Relaxed structures: I-42d CuGaSe2(101) on Fm-3m PbF2(110)

3 cells of CuGaSe2(101) on 4 of PbF2(110), with [13-1] along [1-1-1]; the film is strained by −0.7% and −4.8% in the plane and +2.4% along its normal. The learned potential PET-MAD placed the film on the substrate, for up to three pairs of terminations. DFT then relaxed up to 6 Å on each side of the interface, with the rest of the substrate held and the rest of the film rigid, and the same atoms of each slab alone.

The interface (30 Cu, 72 F, 30 Ga, 36 Pb and 60 Se atoms), relaxed in r2SCAN+rVV10:
228
Lattice="8.335 5.8937 0 -8.335 5.8937 0 0 0 57.6" pbc="T T F"
Pb -4.185 5.891 7.133
Pb -0.018 5.891 7.133
Pb 4.15 5.891 7.133
Pb 8.317 5.891 7.133
F -6.251 4.497 7.175
F -2.084 4.497 7.175
F 2.084 4.497 7.175
F 6.251 4.497 7.175
F -6.25 7.282 7.196
F -2.082 7.282 7.196
F 2.085 7.282 7.196
F 6.253 7.282 7.196
F -0.001 1.4 9.037
Pb -2.087 2.947 9.013
Pb 2.08 2.947 9.013
F -4.171 4.49 9.032
F -0.004 4.49 9.032
F 4.164 4.49 9.032
F -4.168 7.294 9.037
F -0.001 7.294 9.037
F 4.167 7.294 9.037
Pb -2.087 8.841 9.013
Pb 2.08 8.841 9.013
F -0.004 10.384 9.032
F -6.248 4.429 11.243
F -2.081 4.43 11.243
F 2.087 4.429 11.243
F 6.254 4.429 11.243
Pb -4.172 5.891 11.258
Pb -0.005 5.891 11.258
Pb 4.163 5.891 11.258
Pb 8.33 5.891 11.258
F -6.252 7.351 11.251
F -2.084 7.351 11.251
F 2.083 7.351 11.251
F 6.251 7.351 11.251
F 0 1.473 13.315
Pb -2.084 2.947 13.315
Pb 2.084 2.947 13.315
F -4.168 4.42 13.315
F 0 4.42 13.315
F 4.168 4.42 13.315
F -4.168 7.367 13.315
F 0 7.367 13.315
F 4.168 7.367 13.315
Pb -2.084 8.841 13.315
Pb 2.084 8.841 13.315
F 0 10.314 13.315
Pb 0 0 15.399
F -2.084 1.473 15.399
F 2.084 1.473 15.399
F -6.251 4.42 15.399
F -2.084 4.42 15.399
F 2.084 4.42 15.399
F 6.251 4.42 15.399
Pb -4.168 5.894 15.399
Pb 0 5.894 15.399
Pb 4.167 5.894 15.399
F -2.084 7.367 15.399
F 2.084 7.367 15.399
F 0 1.473 17.483
Pb -2.084 2.947 17.483
Pb 2.084 2.947 17.483
F -4.168 4.42 17.483
F 0 4.42 17.483
F 4.168 4.42 17.483
F -4.168 7.367 17.483
F 0 7.367 17.483
F 4.168 7.367 17.483
Pb -2.084 8.841 17.483
Pb 2.084 8.841 17.483
F 0 10.314 17.483
F 6.23 4.425 19.517
F 2.086 7.324 19.506
F 6.237 7.336 19.529
F 2.057 1.494 19.604
F 2.083 4.42 19.567
Pb -4.187 5.923 19.569
Pb 0.019 5.88 19.591
Pb 4.18 5.871 19.567
Pb 8.286 5.911 19.58
F -2.088 7.388 19.613
F -2.108 4.34 19.664
F 2.123 10.234 19.65
F 0.086 10.184 21.522
F -4.128 4.444 21.625
F -0.144 4.379 21.641
F -0.007 7.338 21.648
F -4.235 7.351 21.577
Pb 2.058 8.814 21.601
Pb -2.079 8.853 21.632
F 0.006 1.418 21.684
Pb -2.102 2.995 21.695
Pb 2.028 3.007 21.709
F 4.142 4.282 21.78
F 4.141 7.29 21.789
F 6.274 5.557 22.532
F 2.059 5.434 22.888
F -6.233 4.583 23.244
F -2.174 4.508 23.504
F -6.303 7.289 23.513
F -2.197 7.331 23.465
Pb -8.208 5.837 23.569
Pb -4.217 5.902 23.614
Pb 4.243 5.85 23.589
Pb -0.2 5.924 23.729
F -1.522 1.505 24.915
F 1.258 7.574 24.94
Se 0.871 3.675 25.645
Se -4.601 3.59 25.686
Se -2.024 9.673 25.707
Ga -0.581 1.988 26.436
Ga 2.197 7.9 26.492
Se -1.909 5.94 26.817
Se -7.453 6.012 26.84
Se 3.581 6.003 26.929
Ga -3.057 7.971 26.899
Ga -3.386 4.186 27.606
Ga 2.096 4.289 27.581
Ga -0.626 10.239 27.587
Se -1.981 2.389 28.323
Se -4.877 8.299 28.331
Se 0.713 8.36 28.294
Cu -0.73 6.533 28.811
Cu -6.287 6.445 28.864
Cu 4.835 6.524 28.866
Se -4.777 4.73 29.506
Se 0.736 4.768 29.52
Se 6.309 4.767 29.518
Cu -3.433 8.844 30.136
Cu 2.113 8.845 30.149
Cu -0.629 2.951 30.179
Se 0.795 1.164 30.79
Se -1.991 7.064 30.783
Se 3.556 7.073 30.796
Ga -3.417 5.249 31.42
Ga 2.139 5.249 31.42
Ga -0.639 11.143 31.42
Se -1.967 3.466 32.069
Se 3.589 3.466 32.069
Se 0.811 9.36 32.069
Ga 2.139 1.688 32.724
Ga -0.639 7.581 32.724
Ga 4.917 7.581 32.724
Se -4.759 5.787 33.356
Se 0.797 5.787 33.356
Se 6.354 5.787 33.356
Cu -0.686 4.039 33.989
Cu 4.871 4.039 33.989
Cu 2.093 9.933 33.989
Se 0.771 2.266 34.626
Se -2.007 8.16 34.626
Se 3.55 8.16 34.626
Cu -0.679 0.491 35.261
Cu -3.457 6.384 35.261
Cu 2.1 6.384 35.261
Se -1.982 4.632 35.898
Se 3.575 4.632 35.898
Se 0.797 10.526 35.898
Ga -3.417 2.841 36.53
Ga 2.139 2.841 36.53
Ga -0.639 8.735 36.53
Se -4.746 6.952 37.179
Se 0.811 6.952 37.179
Se 6.368 6.952 37.179
Ga -6.196 5.173 37.834
Ga -0.639 5.173 37.834
Ga 4.917 5.173 37.834
Se -4.759 3.379 38.466
Se 0.797 3.379 38.466
Se -1.981 9.273 38.466
Cu -0.686 1.631 39.099
Cu -3.464 7.524 39.099
Cu 2.093 7.524 39.099
Se -7.564 5.752 39.736
Se -2.007 5.752 39.736
Se 3.55 5.752 39.736
Cu -3.457 3.976 40.371
Cu 2.1 3.976 40.371
Cu -0.678 9.87 40.371
Se -1.982 2.224 41.008
Se -4.76 8.118 41.008
Se 0.797 8.118 41.008
Ga -6.196 6.326 41.64
Ga -0.639 6.326 41.64
Ga 4.918 6.326 41.64
Se -4.746 4.544 42.289
Se 0.811 4.544 42.289
Se 6.368 4.544 42.289
Ga -0.639 2.765 42.944
Ga -3.418 8.659 42.944
Ga 2.139 8.659 42.944
Se 0.797 0.971 43.577
Se -1.981 6.864 43.577
Se 3.576 6.864 43.577
Cu -3.464 5.116 44.209
Cu 2.093 5.116 44.209
Cu -0.686 11.01 44.209
Se -2.007 3.343 44.847
Se 3.55 3.343 44.847
Se 0.771 9.237 44.847
Cu 2.12 1.542 45.467
Cu -0.658 7.436 45.467
Cu 4.899 7.436 45.467
Se -4.753 5.677 46.13
Se 0.803 5.677 46.13
Se 6.36 5.677 46.13
Ga -0.613 3.869 46.742
Ga 4.943 3.869 46.742
Ga 2.165 9.763 46.742
Se 0.789 2.021 47.379
Se -1.989 7.915 47.379
Se 3.568 7.915 47.379
Ga -3.496 6.186 48.16
Ga 2.061 6.186 48.16
Ga 7.617 6.186 48.16
Se -2.084 4.262 48.615
Se 3.472 4.262 48.615
Se 0.694 10.156 48.615
Cu 2.475 2.094 49.002
Cu -0.303 7.988 49.002
Cu 5.254 7.988 49.002
Cu -6.053 5.508 49.603
Cu -0.497 5.508 49.603
Cu 5.06 5.508 49.603
Se -4.352 6.769 50.309
Se 1.205 6.769 50.309
Se 6.761 6.769 50.309

The strained slab of I-42d CuGaSe2(101) alone (30 Cu, 30 Ga and 60 Se atoms), relaxed in r2SCAN+rVV10:
120
Lattice="8.335 5.8937 0 -8.335 5.8937 0 0 0 38.4" pbc="T T F"
Se -4.854 3.718 6.896
Se 0.702 3.719 6.895
Se -2.076 9.613 6.895
Se -7.489 5.907 7.958
Se -1.932 5.908 7.958
Se 3.625 5.907 7.958
Ga -0.318 2.029 8.085
Ga -3.096 7.924 8.085
Ga 2.461 7.922 8.085
Ga -3.46 4.256 8.733
Ga 2.097 4.256 8.733
Ga -0.682 10.15 8.733
Se -2.146 2.358 9.518
Se -4.924 8.252 9.518
Se 0.632 8.253 9.518
Cu -6.385 6.412 10.003
Cu -0.828 6.413 10.002
Cu 4.728 6.412 10.003
Se -4.827 4.72 10.687
Se 0.73 4.72 10.687
Se 6.287 4.72 10.687
Cu -0.692 2.917 11.309
Cu -3.471 8.811 11.309
Cu 2.086 8.811 11.309
Se 0.739 1.128 11.969
Se -2.04 7.022 11.969
Se 3.517 7.022 11.969
Ga -3.458 5.203 12.6
Ga 2.098 5.203 12.6
Ga -0.68 11.097 12.6
Se -2.008 3.42 13.249
Se 3.548 3.42 13.249
Se 0.77 9.314 13.249
Ga 2.098 1.641 13.904
Ga -0.68 7.535 13.904
Ga 4.877 7.535 13.904
Se -4.8 5.741 14.536
Se 0.756 5.741 14.536
Se 6.313 5.741 14.536
Cu -0.727 3.993 15.169
Cu 4.83 3.993 15.169
Cu 2.052 9.886 15.169
Se 0.731 2.22 15.806
Se -2.048 8.114 15.806
Se 3.509 8.114 15.806
Cu -3.498 6.338 16.441
Cu 2.059 6.338 16.441
Cu 7.616 6.338 16.441
Se -2.022 4.586 17.078
Se 3.534 4.586 17.078
Se 0.756 10.48 17.078
Ga -3.458 2.795 17.71
Ga 2.099 2.795 17.71
Ga -0.68 8.688 17.71
Se -4.787 6.906 18.36
Se 0.77 6.906 18.36
Se 6.327 6.906 18.36
Ga -6.237 5.127 19.014
Ga -0.68 5.127 19.014
Ga 4.877 5.127 19.014
Se 0.756 3.333 19.646
Se -2.022 9.226 19.646
Se 3.535 9.226 19.646
Cu -0.727 1.585 20.279
Cu -3.505 7.478 20.279
Cu 2.052 7.478 20.279
Se -7.604 5.705 20.917
Se -2.048 5.705 20.917
Se 3.509 5.705 20.917
Cu -3.498 3.93 21.551
Cu 2.059 3.93 21.551
Cu -0.719 9.824 21.551
Se -2.022 2.178 22.188
Se -4.801 8.072 22.188
Se 0.756 8.072 22.188
Ga -6.237 6.28 22.821
Ga -0.68 6.28 22.821
Ga 4.877 6.28 22.821
Se -4.787 4.497 23.47
Se 0.77 4.497 23.47
Se 6.327 4.497 23.47
Ga -0.68 2.719 24.124
Ga -3.458 8.613 24.124
Ga 2.098 8.613 24.124
Se 0.756 0.924 24.757
Se -2.022 6.818 24.757
Se 3.535 6.818 24.757
Cu -3.505 5.07 25.39
Cu 2.052 5.07 25.39
Cu -0.727 10.964 25.39
Se -2.048 3.297 26.027
Se 3.509 3.297 26.027
Se 0.731 9.191 26.027
Cu 2.08 1.496 26.647
Cu -0.699 7.39 26.647
Cu 4.858 7.39 26.647
Se -4.794 5.631 27.31
Se 0.763 5.631 27.31
Se 6.319 5.631 27.31
Ga -0.654 3.823 27.922
Ga 4.903 3.823 27.922
Ga 2.124 9.717 27.922
Se 0.749 1.975 28.559
Se -2.03 7.868 28.559
Se 3.527 7.868 28.559
Ga -3.537 6.139 29.34
Ga 2.02 6.139 29.34
Ga 7.576 6.139 29.34
Se -2.125 4.216 29.795
Se 3.432 4.216 29.795
Se 0.653 10.11 29.795
Cu 2.435 2.048 30.182
Cu -0.344 7.942 30.182
Cu 5.213 7.942 30.182
Cu -6.094 5.462 30.784
Cu -0.538 5.462 30.784
Cu 5.019 5.462 30.784
Se -4.393 6.723 31.489
Se 1.164 6.723 31.489
Se 6.721 6.723 31.489

The interface (30 Cu, 72 F, 30 Ga, 36 Pb and 60 Se atoms), relaxed in r2SCAN+rVV10:
228
Lattice="8.335 5.8937 0 -8.335 5.8937 0 0 0 56" pbc="T T F"
Pb -4.185 5.891 6.51
Pb -0.018 5.891 6.51
Pb 4.15 5.891 6.51
Pb 8.317 5.891 6.51
F -6.251 4.497 6.553
F -2.084 4.497 6.553
F 2.084 4.497 6.553
F 6.251 4.497 6.553
F -6.25 7.282 6.574
F -2.082 7.282 6.574
F 2.085 7.282 6.574
F 6.253 7.282 6.574
F -0.001 1.4 8.415
Pb -2.087 2.947 8.391
Pb 2.08 2.947 8.391
F -4.171 4.49 8.409
F -0.004 4.49 8.409
F 4.164 4.49 8.409
F -4.168 7.294 8.415
F -0.001 7.294 8.415
F 4.167 7.294 8.415
Pb -2.087 8.841 8.391
Pb 2.08 8.841 8.391
F -0.004 10.384 8.409
F -6.248 4.429 10.621
F -2.081 4.43 10.621
F 2.087 4.429 10.621
F 6.254 4.429 10.621
Pb -4.172 5.891 10.636
Pb -0.005 5.891 10.636
Pb 4.163 5.891 10.636
Pb 8.33 5.891 10.636
F -6.252 7.351 10.628
F -2.084 7.351 10.628
F 2.083 7.351 10.628
F 6.251 7.351 10.628
F 0 1.473 12.693
Pb -2.084 2.947 12.693
Pb 2.084 2.947 12.693
F -4.168 4.42 12.693
F 0 4.42 12.693
F 4.168 4.42 12.693
F -4.168 7.367 12.693
F 0 7.367 12.693
F 4.168 7.367 12.693
Pb -2.084 8.841 12.693
Pb 2.084 8.841 12.693
F 0 10.314 12.693
Pb 0 0 14.777
F -2.084 1.473 14.777
F 2.084 1.473 14.777
F -6.251 4.42 14.777
F -2.084 4.42 14.777
F 2.084 4.42 14.777
F 6.251 4.42 14.777
Pb -4.168 5.894 14.777
Pb 0 5.894 14.777
Pb 4.167 5.894 14.777
F -2.084 7.367 14.777
F 2.084 7.367 14.777
F 0 1.473 16.86
Pb -2.084 2.947 16.86
Pb 2.084 2.947 16.86
F -4.168 4.42 16.86
F 0 4.42 16.86
F 4.168 4.42 16.86
F -4.168 7.367 16.86
F 0 7.367 16.86
F 4.168 7.367 16.86
Pb -2.084 8.841 16.86
Pb 2.084 8.841 16.86
F 0 10.314 16.86
Pb -0.033 0.061 18.945
F -6.226 4.446 18.92
F 2.031 4.393 18.945
Pb -4.19 5.862 18.927
Pb -0.017 5.898 18.902
Pb 4.18 5.917 18.908
F -6.14 7.331 18.889
F 6.155 7.278 18.862
F -2.078 4.354 18.971
F -2.114 7.373 18.967
F 2.07 7.374 18.964
F -2.021 10.242 18.988
F -0.056 2.212 20.073
Pb 2.005 2.972 20.944
F 4.307 4.462 20.971
F -0.026 4.674 21.033
F 4.116 7.382 20.993
Pb -2.083 8.755 21.043
Pb -1.919 2.972 21.133
F -4.218 7.447 21.129
F 0.107 7.377 21.13
Pb 2.094 8.835 21.119
F -4.256 4.61 21.253
F -0.03 10.318 21.339
F 6.619 6.569 21.851
F -6.67 6.628 22.058
F -2.135 6.436 22.532
F 2.252 4.715 22.669
Pb 4.25 5.9 22.835
Pb 0.201 5.88 23.014
Pb -4.402 6.045 22.978
F 2.18 7.336 23.001
F -0.441 3.058 23.125
F -2.379 10.008 23.205
Pb -0.074 11.578 23.215
F 2.03 10.158 23.316
Se -3.283 2.562 24.866
Se 2.315 2.459 24.953
Cu 0.217 3.432 24.982
Se -0.378 8.384 24.998
Cu 3.023 9.467 24.968
Cu -2.293 9.583 25.246
Cu 0.834 1.116 26.145
Cu 3.573 7.145 26.113
Cu -1.918 7.075 26.153
Se -0.862 4.887 26.446
Se 4.62 4.951 26.506
Se -6.421 4.9 26.555
Ga -2.364 3.074 27.004
Ga 3.214 3.039 27.051
Ga 0.476 8.948 27.127
Se -0.86 1.309 27.73
Se -3.589 7.2 27.767
Se 1.961 7.175 27.802
Ga 0.53 5.328 28.383
Ga -4.992 5.364 28.421
Ga 6.082 5.36 28.387
Se -3.6 3.542 29.032
Se 1.938 3.527 29.043
Se -0.853 9.452 29.064
Cu 0.472 1.757 29.659
Cu -2.279 7.662 29.691
Cu 3.29 7.671 29.7
Se -6.403 5.875 30.301
Se -0.847 5.875 30.301
Se 4.71 5.876 30.301
Cu -2.297 4.1 30.936
Cu 3.26 4.1 30.936
Cu 0.482 9.994 30.936
Se -0.821 2.348 31.573
Se -3.6 8.242 31.573
Se 1.957 8.242 31.573
Ga -5.036 6.45 32.205
Ga 0.521 6.45 32.205
Ga 6.078 6.45 32.205
Se -3.586 4.668 32.855
Se 1.971 4.668 32.855
Se -0.807 10.561 32.855
Ga 0.521 2.889 33.509
Ga -2.257 8.783 33.509
Ga 3.299 8.783 33.509
Se -6.378 6.988 34.142
Se -0.821 6.988 34.142
Se 4.736 6.988 34.142
Cu -2.304 5.24 34.774
Cu 3.253 5.24 34.774
Cu 0.474 11.134 34.774
Se -0.847 3.467 35.412
Se 4.71 3.467 35.412
Se 1.932 9.361 35.412
Cu -2.297 1.692 36.046
Cu -5.075 7.586 36.046
Cu 0.482 7.586 36.046
Se -3.6 5.834 36.683
Se 1.957 5.834 36.683
Se 7.514 5.834 36.683
Ga -5.036 4.042 37.316
Ga 0.521 4.042 37.316
Ga -2.257 9.936 37.316
Se 1.971 2.26 37.965
Se -0.807 8.153 37.965
Se 4.749 8.153 37.965
Ga 0.521 0.481 38.619
Ga -2.257 6.374 38.619
Ga 3.299 6.374 38.619
Se -6.378 4.58 39.252
Se -0.821 4.58 39.252
Se 4.736 4.58 39.252
Cu -2.304 2.832 39.885
Cu 3.253 2.832 39.885
Cu 0.474 8.726 39.885
Se -0.847 1.059 40.522
Se -3.625 6.953 40.522
Se 1.932 6.953 40.522
Cu -5.075 5.178 41.156
Cu 0.482 5.178 41.156
Cu 6.038 5.178 41.156
Se -3.6 3.425 41.794
Se 1.957 3.425 41.794
Se -0.821 9.319 41.794
Ga 0.521 1.634 42.426
Ga -2.257 7.528 42.426
Ga 3.299 7.528 42.426
Se -6.364 5.745 43.075
Se -0.807 5.745 43.075
Se 4.749 5.745 43.075
Ga -2.257 3.966 43.73
Ga 3.299 3.966 43.73
Ga 0.521 9.86 43.73
Se -0.836 2.151 44.354
Se -3.615 8.044 44.354
Se 1.942 8.044 44.354
Cu -5.042 6.251 45.011
Cu 0.515 6.251 45.011
Cu 6.072 6.251 45.011
Se -3.624 4.444 45.638
Se 1.932 4.444 45.638
Se -0.846 10.338 45.638
Cu 0.356 2.755 46.334
Cu -2.422 8.649 46.334
Cu 3.135 8.649 46.334
Se -6.5 6.809 46.809
Se -0.944 6.809 46.809
Se 4.613 6.809 46.809
Ga -2.246 4.912 47.591
Ga 3.311 4.912 47.591
Ga 0.532 10.805 47.591
Ga -4.66 7.141 48.239
Ga 0.896 7.141 48.239
Ga 6.453 7.141 48.239
Se -0.725 3.268 48.392
Se -3.503 9.161 48.392
Se 2.053 9.161 48.392
Se -3.66 5.435 49.422
Se 1.897 5.435 49.422
Se 7.453 5.435 49.422

The strained slab of I-42d CuGaSe2(101) alone (30 Cu, 30 Ga and 60 Se atoms), relaxed in r2SCAN+rVV10:
120
Lattice="8.335 5.8937 0 -8.335 5.8937 0 0 0 38.4" pbc="T T F"
Se -3.207 2.395 6.909
Se 2.35 2.395 6.909
Se -0.428 8.288 6.909
Cu -4.902 3.672 7.577
Cu 0.655 3.672 7.577
Cu -2.124 9.566 7.577
Cu 0.84 1.179 8.214
Cu -1.939 7.073 8.214
Cu 3.618 7.073 8.214
Se -6.489 4.904 8.591
Se -0.933 4.904 8.591
Se 4.624 4.904 8.591
Ga -2.367 2.994 9.063
Ga 3.19 2.994 9.063
Ga 0.412 8.887 9.063
Se -0.841 1.271 9.832
Se -3.619 7.165 9.832
Se 1.937 7.165 9.832
Ga -5.022 5.314 10.476
Ga 0.535 5.314 10.476
Ga 6.091 5.314 10.476
Se -3.607 3.505 11.097
Se 1.95 3.505 11.097
Se -0.829 9.398 11.097
Cu 0.49 1.744 11.748
Cu -2.288 7.638 11.748
Cu 3.269 7.638 11.748
Se -6.414 5.84 12.37
Se -0.857 5.84 12.37
Se 4.7 5.84 12.37
Cu -2.307 4.064 13.004
Cu 3.25 4.064 13.004
Cu 0.471 9.958 13.004
Se -0.832 2.312 13.642
Se -3.61 8.206 13.642
Se 1.947 8.206 13.642
Ga -5.046 6.414 14.274
Ga 0.511 6.414 14.274
Ga 6.067 6.414 14.274
Se -3.596 4.632 14.923
Se 1.961 4.632 14.923
Se -0.818 10.525 14.923
Ga 0.51 2.853 15.578
Ga -2.268 8.747 15.578
Ga 3.289 8.747 15.578
Se -6.388 6.952 16.21
Se -0.831 6.952 16.21
Se 4.726 6.952 16.21
Cu -2.314 5.204 16.843
Cu 3.242 5.204 16.843
Cu 0.464 11.098 16.843
Se -0.857 3.431 17.48
Se 4.7 3.431 17.48
Se 1.921 9.325 17.48
Cu -2.307 1.656 18.114
Cu -5.085 7.55 18.114
Cu 0.471 7.55 18.114
Se -3.61 5.798 18.752
Se 1.947 5.798 18.752
Se 7.503 5.798 18.752
Ga -5.046 4.006 19.384
Ga 0.511 4.006 19.384
Ga -2.268 9.9 19.384
Se 1.961 2.224 20.033
Se -0.818 8.117 20.033
Se 4.739 8.117 20.033
Ga 0.511 0.445 20.688
Ga -2.268 6.338 20.688
Ga 3.289 6.338 20.688
Se -6.388 4.544 21.32
Se -0.831 4.544 21.32
Se 4.726 4.544 21.32
Cu -2.314 2.796 21.953
Cu 3.242 2.796 21.953
Cu 0.464 8.69 21.953
Se -0.857 1.023 22.59
Se -3.635 6.917 22.59
Se 1.921 6.917 22.59
Cu -5.085 5.141 23.225
Cu 0.471 5.141 23.225
Cu 6.028 5.142 23.225
Se -3.61 3.389 23.862
Se 1.947 3.389 23.862
Se -0.832 9.283 23.862
Ga 0.511 1.598 24.494
Ga -2.267 7.492 24.494
Ga 3.289 7.492 24.494
Se -6.374 5.709 25.143
Se -0.818 5.709 25.143
Se 4.739 5.709 25.143
Ga -2.268 3.93 25.798
Ga 3.289 3.93 25.798
Ga 0.51 9.824 25.798
Se -0.847 2.115 26.422
Se -3.625 8.008 26.422
Se 1.932 8.008 26.422
Cu -5.052 6.215 27.079
Cu 0.504 6.215 27.079
Cu 6.061 6.215 27.079
Se -3.635 4.408 27.706
Se 1.922 4.408 27.706
Se -0.856 10.302 27.706
Cu 0.346 2.719 28.402
Cu -2.432 8.613 28.402
Cu 3.124 8.613 28.402
Se -6.511 6.773 28.878
Se -0.954 6.773 28.878
Se 4.603 6.773 28.878
Ga -2.257 4.876 29.66
Ga 3.3 4.875 29.66
Ga 0.522 10.769 29.66
Ga -4.671 7.105 30.308
Ga 0.886 7.105 30.308
Ga 6.443 7.105 30.308
Se -0.735 3.232 30.46
Se -3.513 9.125 30.46
Se 2.043 9.125 30.46
Se -3.67 5.399 31.49
Se 1.886 5.399 31.49
Se 7.443 5.399 31.49
